Relaxed crystal structures

NaInTe2 (Ibam), relaxed in r2SCAN+rVV10:
{"group": "Ibam", "cell": {"a": 8.011, "b": 8.589, "c": 7.197}, "sites": [["Na", "4a", 0, 0, 0.25], ["In", "4b", 0.5, 0, 0.25], ["Te", "8j", 0.1951, 0.6757, 0]]}

KInTe2 (I-42d), relaxed in r2SCAN+rVV10:
{"group": "I-42d", "cell": {"a": 8.128, "c": 9.425}, "sites": [["K", "4a", 0, 0, 0], ["In", "4b", 0, 0, 0.5], ["Te", "8d", 0.3153, 0.25, 0.125]]}
